Crystal record: Hf2CSe2 (I4/mmm)

This crystal was modelled from Hf2CS2 (I-4m2; itself a randomly generated crystal) by replacing S by Se.

The geometry is from r2SCAN+D3(BJ) (VASP, 520 eV cutoff) under symmetry constraints. Values from PBE+D3(BJ) (VASP) follow a separate relaxation.

Computing times, on virtual CPUs of a shared server
Method | k-points | One run
r2SCAN+D3(BJ) (VASP) | 10×10×10 | 3.8 min on 1 CPU
PBE+D3(BJ) (VASP) | 10×10×10 | 89 s on 1 CPU
r2SCAN (VASP) | 10×10×10 | 3.6 min on 2 CPUs
One run is the wall time to compute the 5-atom cell from scratch, at fixed geometry with those k-points, plus any analysis of its bands, orbitals and charges, which differs between methods.

A machine-learned potential finds that this structure, once disturbed, distorts and gains at least 26 meV per atom. The formation energy's elemental references include diamond-cubic C.

The crystal is tetragonal (I4/mmm). Its primitive cell in POSCAR format:
Hf2CSe2
1.0
0 -4.3668 0
-4.3668 0 0
2.1834 -2.1834 -5.8106
C Se Hf
1 2 2
Direct
0.5 0.5 0
0.8523 0.1477 0.2953
0.1477 0.8523 0.7047
0.5 0 0
0 0.5 0

Property | r2SCAN+D3(BJ) | PBE+D3(BJ)
Formation energy (eV/atom) | −0.946 | −0.751
Volume per atom (Å³) | 22.16 | 21.42

It has no band gap in r2SCAN+D3(BJ), and the states at the Fermi level are mainly C p and Hf p.